Relaxed crystal structures

LiLaRh2As2 (P-3m1), relaxed in r2SCAN:
{"group": "P-3m1", "cell": {"a": 4.213, "c": 6.925}, "sites": [["Li", "1a", 0, 0, 0], ["La", "1b", 0, 0, 0.5], ["Rh", "2d", "1/3", "2/3", 0.1344], ["As", "2d", "1/3", "2/3", 0.7791]]}

La2Rh3Ga (R-3m), relaxed in revTPSS:
{"group": "R-3m", "cell": {"a": 5.67, "c": 11.996}, "sites": [["La", "6c", 0, 0, 0.3684], ["Rh", "9d", 0.5, 0, 0.5], ["Ga", "3a", 0, 0, 0]]}
